Relaxed surfaces of SmRhIn (P-62m)

Miller indices refer to the conventional cell with roughly a = 7.5 Å, c = 4.0 Å. A slab's termination, or an adsorbate's site, needn't be the most stable one. Unless it was free, the lattice is the bulk crystal's, which may come from another functional.

A (11-21) slab with O added as an adsorbate (12 In, 1 O, 12 Rh and 12 Sm atoms), relaxed in r2SCAN with the first 18 atoms held:
37
Lattice="8.528 0 0 -1.4734 8.3998 0 0 0 25.0436" pbc="T T F"
Rh 6.216 3.832 6.796
Rh 2.7 6.785 6.796
Sm 4.621 1.258 6.875
Sm 0.441 4.769 6.875
In 7.872 1.656 7.085
In 0.271 8.04 7.085
Sm 5.677 6.76 7.415
In 3.637 4.33 7.686
Rh 1.88 2.239 7.875
Rh 6.124 0.523 9.218
Rh -0.543 6.123 9.218
Sm 6.45 3.523 9.466
Sm 2.356 6.962 9.466
In 3.632 1.762 9.909
In 1.108 3.882 9.909
Sm 0.496 0.59 10.091
Rh 3.721 4.43 10.587
In 5.492 6.539 10.575
Rh 7.981 2.781 11.971
Rh 1.29 8.354 12.029
Sm 5.684 0.818 12.193
Sm -0.199 5.762 12.25
In 5.518 3.991 12.663
In 3.005 6.121 12.673
Sm 2.389 2.865 12.802
In 0.274 0.434 13.264
Rh 5.612 6.66 13.398
Rh 4.646 2.151 14.649
Rh 1.364 5.017 14.672
Sm 1.623 8.088 14.844
Sm 7.594 3.142 15.092
In 6.418 0.06 15.41
In -0.976 6.337 15.541
Sm 4.465 4.994 15.583
Rh 0.551 0.647 15.886
In 2.223 2.703 16.023
O 6.443 4.584 16.318

A (11-21) slab with O added as an adsorbate (12 In, 1 O, 12 Rh and 12 Sm atoms), relaxed in r2SCAN with the first 18 atoms held:
37
Lattice="8.528 0 0 -1.4734 8.3998 0 0 0 25.0436" pbc="T T F"
In 2.257 2.687 6.458
Rh 0.57 0.678 6.645
In 6.418 0.023 7.046
In -1.086 6.325 7.046
Sm 4.26 5.072 7.128
Sm 7.655 3.013 7.679
Sm 1.645 8.061 7.679
Rh 4.723 2.251 7.804
Rh 1.402 5.041 7.804
In 0.298 0.355 9.231
Rh 5.581 6.645 9.218
Sm 2.356 2.805 9.715
In 5.492 3.978 9.896
In 2.969 6.097 9.896
Sm 5.69 0.777 10.339
Sm -0.217 5.739 10.339
Rh 7.985 2.738 10.587
Rh 1.317 8.338 10.587
Rh 3.759 4.466 11.939
In 5.51 6.574 11.995
Sm 0.544 0.61 12.479
In 3.668 1.783 12.594
In 1.144 3.893 12.679
Sm 6.443 3.487 13.073
Sm 2.359 6.965 13.09
Rh -0.539 6.08 13.23
Rh 6.138 0.507 13.42
Rh 1.845 2.104 14.65
In 3.54 4.253 14.815
Sm 5.75 6.62 15.268
In 7.854 1.669 15.422
In 0.326 8.001 15.521
Sm 4.609 1.216 15.672
Rh 2.714 6.691 15.734
Rh 6.028 3.61 15.755
Sm 0.295 4.859 15.853
O -0.979 6.511 16.509

A (11-21) slab with OH added as an adsorbate (1 H, 12 In, 1 O, 12 Rh and 12 Sm atoms), relaxed in r2SCAN with the first 18 atoms held:
38
Lattice="8.528 0 0 -1.4734 8.3998 0 0 0 25.0436" pbc="T T F"
Rh 6.216 3.832 6.796
Rh 2.7 6.785 6.796
Sm 4.621 1.258 6.875
Sm 0.441 4.769 6.875
In 7.872 1.656 7.085
In 0.271 8.04 7.085
Sm 5.677 6.76 7.415
In 3.637 4.33 7.686
Rh 1.88 2.239 7.875
Rh 6.124 0.523 9.218
Rh -0.543 6.123 9.218
Sm 6.45 3.523 9.466
Sm 2.356 6.962 9.466
In 3.632 1.762 9.909
In 1.108 3.882 9.909
Sm 0.496 0.59 10.091
Rh 3.721 4.43 10.587
In 5.492 6.539 10.575
Rh 7.998 2.7 12.027
Rh 1.322 8.338 11.98
Sm 5.686 0.781 12.235
Sm -0.211 5.719 12.203
In 2.934 6.106 12.642
In 5.499 3.98 12.663
Sm 2.388 2.817 12.798
In 0.339 0.311 13.249
Rh 5.503 6.64 13.442
Rh 4.715 2.18 14.707
Rh 1.327 4.918 14.655
Sm 7.676 3.001 14.843
Sm 1.708 7.997 14.987
In -1.084 6.274 15.449
In 6.449 0.109 15.452
Sm 4.149 5.129 15.495
Rh 0.58 0.582 15.878
In 2.267 2.608 16.03
O 3.228 6.982 16.566
H 3.102 7.174 17.5

A (11-21) slab with OH added as an adsorbate (1 H, 12 In, 1 O, 12 Rh and 12 Sm atoms), relaxed in r2SCAN with the first 18 atoms held:
38
Lattice="8.528 0 0 -1.4734 8.3998 0 0 0 25.0436" pbc="T T F"
In 2.257 2.687 6.458
Rh 0.57 0.678 6.645
In 6.418 0.023 7.046
In -1.086 6.325 7.046
Sm 4.26 5.072 7.128
Sm 7.655 3.013 7.679
Sm 1.645 8.061 7.679
Rh 4.723 2.251 7.804
Rh 1.402 5.041 7.804
In 0.298 0.355 9.231
Rh 5.581 6.645 9.218
Sm 2.356 2.805 9.715
In 5.492 3.978 9.896
In 2.969 6.097 9.896
Sm 5.69 0.777 10.339
Sm -0.217 5.739 10.339
Rh 7.985 2.738 10.587
Rh 1.317 8.338 10.587
Rh 3.721 4.431 11.946
In 5.526 6.533 12.001
Sm 0.514 0.64 12.459
In 3.663 1.76 12.612
In 1.093 3.938 12.638
Sm 6.435 3.491 13.104
Sm 2.4 6.951 13.062
Rh 6.152 0.487 13.401
Rh -0.56 6.172 13.438
Rh 1.863 2.248 14.632
In 3.599 4.318 14.85
Sm 5.756 6.692 15.303
In 0.412 8.098 15.326
In 7.898 1.705 15.454
Sm 4.683 1.283 15.678
Rh 2.763 6.77 15.731
Rh 6.078 3.685 15.793
Sm 0.359 4.887 15.764
O 7.275 6.106 16.981
H 7.145 6.168 17.931

A (11-21) slab with O2H added as an adsorbate (1 H, 12 In, 2 O, 12 Rh and 12 Sm atoms), relaxed in r2SCAN with the first 18 atoms held:
39
Lattice="8.528 0 0 -1.4734 8.3998 0 0 0 25.0436" pbc="T T F"
Rh 6.216 3.832 6.796
Rh 2.7 6.785 6.796
Sm 4.621 1.258 6.875
Sm 0.441 4.769 6.875
In 7.872 1.656 7.085
In 0.271 8.04 7.085
Sm 5.677 6.76 7.415
In 3.637 4.33 7.686
Rh 1.88 2.239 7.875
Rh 6.124 0.523 9.218
Rh -0.543 6.123 9.218
Sm 6.45 3.523 9.466
Sm 2.356 6.962 9.466
In 3.632 1.762 9.909
In 1.108 3.882 9.909
Sm 0.496 0.59 10.091
Rh 3.721 4.43 10.587
In 5.492 6.539 10.575
Rh 7.996 2.728 12.04
Rh 1.365 8.328 11.985
Sm 5.711 0.794 12.236
Sm -0.169 5.756 12.192
In 5.499 4.035 12.684
In 3.006 6.106 12.687
Sm 2.403 2.845 12.801
In 0.383 0.362 13.275
Rh 5.642 6.678 13.363
Rh 4.73 2.142 14.558
Rh 1.258 4.962 14.6
Sm 7.668 2.996 14.854
Sm 1.765 7.992 15.086
In -1.084 6.326 15.423
In 6.423 0.108 15.492
Sm 4.086 5.213 15.809
Rh 0.531 0.649 15.921
In 2.28 2.634 15.999
O 3.404 7.179 16.329
O 3.435 3.853 17.489
H 3 3.971 18.338

A (11-21) slab with O2H added as an adsorbate (1 H, 12 In, 2 O, 12 Rh and 12 Sm atoms), relaxed in r2SCAN with the first 18 atoms held:
39
Lattice="8.528 0 0 -1.4734 8.3998 0 0 0 25.0436" pbc="T T F"
Rh 6.216 3.832 6.796
Rh 2.7 6.785 6.796
Sm 4.621 1.258 6.875
Sm 0.441 4.769 6.875
In 7.872 1.656 7.085
In 0.271 8.04 7.085
Sm 5.677 6.76 7.415
In 3.637 4.33 7.686
Rh 1.88 2.239 7.875
Rh 6.124 0.523 9.218
Rh -0.543 6.123 9.218
Sm 6.45 3.523 9.466
Sm 2.356 6.962 9.466
In 3.632 1.762 9.909
In 1.108 3.882 9.909
Sm 0.496 0.59 10.091
Rh 3.721 4.43 10.587
In 5.492 6.539 10.575
Rh 8.005 2.767 11.969
Rh 1.296 8.38 12.04
Sm 5.712 0.839 12.165
Sm -0.195 5.754 12.245
In 2.997 6.14 12.642
In 5.562 3.99 12.694
Sm 2.396 2.887 12.775
In 0.298 0.477 13.345
Rh 5.61 6.676 13.355
Rh 4.69 2.171 14.619
Rh 1.369 5.015 14.65
Sm 1.634 8.05 14.844
In 6.397 0.062 15.33
In -0.979 6.395 15.447
Sm 7.502 3.198 15.522
Sm 4.391 5.071 15.542
In 2.284 2.675 15.939
Rh 0.516 0.626 15.989
O 6.33 4.821 16.43
O 8.126 2.123 17.361
H 7.722 1.779 18.16

A (11-21) slab with O2H added as an adsorbate (1 H, 12 In, 2 O, 12 Rh and 12 Sm atoms), relaxed in r2SCAN with the first 18 atoms held:
39
Lattice="8.528 0 0 -1.4734 8.3998 0 0 0 25.0436" pbc="T T F"
In 2.257 2.687 6.458
Rh 0.57 0.678 6.645
In 6.418 0.023 7.046
In -1.086 6.325 7.046
Sm 4.26 5.072 7.128
Sm 7.655 3.013 7.679
Sm 1.645 8.061 7.679
Rh 4.723 2.251 7.804
Rh 1.402 5.041 7.804
In 0.298 0.355 9.231
Rh 5.581 6.645 9.218
Sm 2.356 2.805 9.715
In 5.492 3.978 9.896
In 2.969 6.097 9.896
Sm 5.69 0.777 10.339
Sm -0.217 5.739 10.339
Rh 7.985 2.738 10.587
Rh 1.317 8.338 10.587
Rh 3.734 4.452 11.936
In 5.493 6.571 12.023
Sm 0.545 0.615 12.465
In 3.688 1.768 12.603
In 1.119 3.887 12.661
Sm 6.416 3.533 13.063
Sm 2.34 6.941 13.113
Rh -0.536 6.09 13.187
Rh 6.164 0.523 13.381
Rh 1.857 2.098 14.607
In 3.52 4.247 14.822
In 7.885 1.758 15.347
Sm 5.686 6.71 15.416
In 0.35 8.025 15.507
Sm 4.719 1.19 15.702
Rh 6.018 3.656 15.746
Sm 0.293 4.894 15.834
Rh 2.618 6.599 15.806
O -0.963 6.567 16.507
O 4.279 7.854 16.941
H 4.304 7.692 17.889

A (11-21) slab with O2H added as an adsorbate (1 H, 12 In, 2 O, 12 Rh and 12 Sm atoms), relaxed in r2SCAN with the first 18 atoms held:
39
Lattice="8.528 0 0 -1.4734 8.3998 0 0 0 25.0436" pbc="T T F"
In 2.257 2.687 6.458
Rh 0.57 0.678 6.645
In 6.418 0.023 7.046
In -1.086 6.325 7.046
Sm 4.26 5.072 7.128
Sm 7.655 3.013 7.679
Sm 1.645 8.061 7.679
Rh 4.723 2.251 7.804
Rh 1.402 5.041 7.804
In 0.298 0.355 9.231
Rh 5.581 6.645 9.218
Sm 2.356 2.805 9.715
In 5.492 3.978 9.896
In 2.969 6.097 9.896
Sm 5.69 0.777 10.339
Sm -0.217 5.739 10.339
Rh 7.985 2.738 10.587
Rh 1.317 8.338 10.587
Rh 3.702 4.426 11.932
In 5.505 6.531 11.973
Sm 0.509 0.591 12.469
In 3.663 1.759 12.61
In 1.089 3.923 12.677
Sm 6.438 3.503 13.107
Sm 2.341 6.959 13.067
Rh 6.121 0.465 13.429
Rh -0.611 6.159 13.429
Rh 1.852 2.155 14.625
In 3.58 4.298 14.781
Sm 5.659 6.72 15.167
In 7.839 1.657 15.436
In 0.288 7.975 15.427
Sm 4.586 1.269 15.703
Rh 6.087 3.764 15.748
Rh 2.749 6.778 15.713
Sm 0.499 4.683 16.059
O 0.765 4.205 18.18
O -0.488 4.972 18.229
H 7.383 4.28 18.406

A (11-21) slab (12 In, 12 Rh and 12 Sm atoms), relaxed in r2SCAN with the first 18 atoms held:
36
Lattice="8.528 0 0 -1.4734 8.3998 0 0 0 25.0436" pbc="T T F"
In 2.257 2.687 6.458
Rh 0.57 0.678 6.645
In 6.418 0.023 7.046
In -1.086 6.325 7.046
Sm 4.26 5.072 7.128
Sm 7.655 3.013 7.679
Sm 1.645 8.061 7.679
Rh 4.723 2.251 7.804
Rh 1.402 5.041 7.804
In 0.298 0.355 9.231
Rh 5.581 6.645 9.218
Sm 2.356 2.805 9.715
In 5.492 3.978 9.896
In 2.969 6.097 9.896
Sm 5.69 0.777 10.339
Sm -0.217 5.739 10.339
Rh 7.985 2.738 10.587
Rh 1.317 8.338 10.587
Rh 3.732 4.443 11.947
In 5.507 6.556 11.979
Sm 0.528 0.625 12.469
In 3.677 1.779 12.613
In 1.12 3.925 12.613
Sm 6.466 3.522 13.094
Sm 2.352 6.974 13.093
Rh 6.146 0.496 13.449
Rh -0.569 6.136 13.449
Rh 1.88 2.234 14.639
In 3.639 4.329 14.827
Sm 5.677 6.756 15.17
In 7.876 1.668 15.475
In 0.285 8.042 15.474
Sm 4.61 1.273 15.69
Sm 0.462 4.758 15.692
Rh 6.21 3.838 15.759
Rh 2.709 6.776 15.758

A (11-21) slab with H added as an adsorbate (1 H, 12 In, 12 Rh and 12 Sm atoms), relaxed in r2SCAN with the first 18 atoms held:
37
Lattice="8.528 0 0 -1.4734 8.3998 0 0 0 25.0436" pbc="T T F"
In 2.257 2.687 6.458
Rh 0.57 0.678 6.645
In 6.418 0.023 7.046
In -1.086 6.325 7.046
Sm 4.26 5.072 7.128
Sm 7.655 3.013 7.679
Sm 1.645 8.061 7.679
Rh 4.723 2.251 7.804
Rh 1.402 5.041 7.804
In 0.298 0.355 9.231
Rh 5.581 6.645 9.218
Sm 2.356 2.805 9.715
In 5.492 3.978 9.896
In 2.969 6.097 9.896
Sm 5.69 0.777 10.339
Sm -0.217 5.739 10.339
Rh 7.985 2.738 10.587
Rh 1.317 8.338 10.587
Rh 3.722 4.432 11.978
In 5.499 6.548 11.98
Sm 0.508 0.605 12.421
In 3.645 1.772 12.626
In 1.116 3.896 12.626
Sm 6.464 3.532 13.073
Sm 2.362 6.977 13.073
Rh 6.155 0.532 13.436
Rh -0.539 6.155 13.436
Rh 2.021 2.406 14.771
In 3.762 4.48 14.86
Sm 5.758 6.856 15.171
In 7.946 1.736 15.422
In 0.337 8.127 15.422
Sm 4.649 1.394 15.72
Rh 6.332 3.931 15.725
Sm 0.569 4.82 15.72
Rh 2.777 6.916 15.725
H 2.338 2.784 16.345

A (11-21) slab with H added as an adsorbate (1 H, 12 In, 12 Rh and 12 Sm atoms), relaxed in r2SCAN with the first 18 atoms held:
37
Lattice="8.528 0 0 -1.4734 8.3998 0 0 0 25.0436" pbc="T T F"
In 2.257 2.687 6.458
Rh 0.57 0.678 6.645
In 6.418 0.023 7.046
In -1.086 6.325 7.046
Sm 4.26 5.072 7.128
Sm 7.655 3.013 7.679
Sm 1.645 8.061 7.679
Rh 4.723 2.251 7.804
Rh 1.402 5.041 7.804
In 0.298 0.355 9.231
Rh 5.581 6.645 9.218
Sm 2.356 2.805 9.715
In 5.492 3.978 9.896
In 2.969 6.097 9.896
Sm 5.69 0.777 10.339
Sm -0.217 5.739 10.339
Rh 7.985 2.738 10.587
Rh 1.317 8.338 10.587
Rh 3.733 4.436 11.939
In 5.502 6.558 11.998
Sm 0.536 0.619 12.469
In 3.67 1.772 12.615
In 1.122 3.924 12.618
Sm 6.462 3.503 13.062
Sm 2.371 6.966 13.084
Rh -0.569 6.14 13.428
Rh 6.127 0.513 13.454
Rh 1.856 2.205 14.634
In 3.644 4.281 14.816
Sm 5.693 6.696 15.231
In 7.852 1.644 15.444
In 0.292 8.021 15.441
Sm 4.58 1.25 15.718
Sm 0.444 4.762 15.699
Rh 2.726 6.743 15.74
Rh 6.208 3.82 15.791
H 6.805 5.109 16.787

A (11-21) slab with H added as an adsorbate (1 H, 12 In, 12 Rh and 12 Sm atoms), relaxed in r2SCAN with the first 18 atoms held:
37
Lattice="8.528 0 0 -1.4734 8.3998 0 0 0 25.0436" pbc="T T F"
Rh 6.216 3.832 6.796
Rh 2.7 6.785 6.796
Sm 4.621 1.258 6.875
Sm 0.441 4.769 6.875
In 7.872 1.656 7.085
In 0.271 8.04 7.085
Sm 5.677 6.76 7.415
In 3.637 4.33 7.686
Rh 1.88 2.239 7.875
Rh 6.124 0.523 9.218
Rh -0.543 6.123 9.218
Sm 6.45 3.523 9.466
Sm 2.356 6.962 9.466
In 3.632 1.762 9.909
In 1.108 3.882 9.909
Sm 0.496 0.59 10.091
Rh 3.721 4.43 10.587
In 5.492 6.539 10.575
Rh 7.992 2.692 11.993
Rh 1.31 8.343 12.005
Sm 5.699 0.773 12.203
Sm -0.217 5.718 12.221
In 5.499 3.94 12.629
In 2.929 6.096 12.655
Sm 2.37 2.818 12.803
In 0.292 0.313 13.247
Rh 5.528 6.593 13.383
Rh 4.728 2.216 14.737
Rh 1.402 5.059 14.831
Sm 7.685 3.013 14.853
Sm 1.643 8.083 14.882
In 6.43 0.037 15.448
Sm 4.297 5.038 15.443
In -1.088 6.325 15.471
Rh 0.552 0.676 15.868
H 2.255 6.067 15.975
In 2.26 2.677 16.06
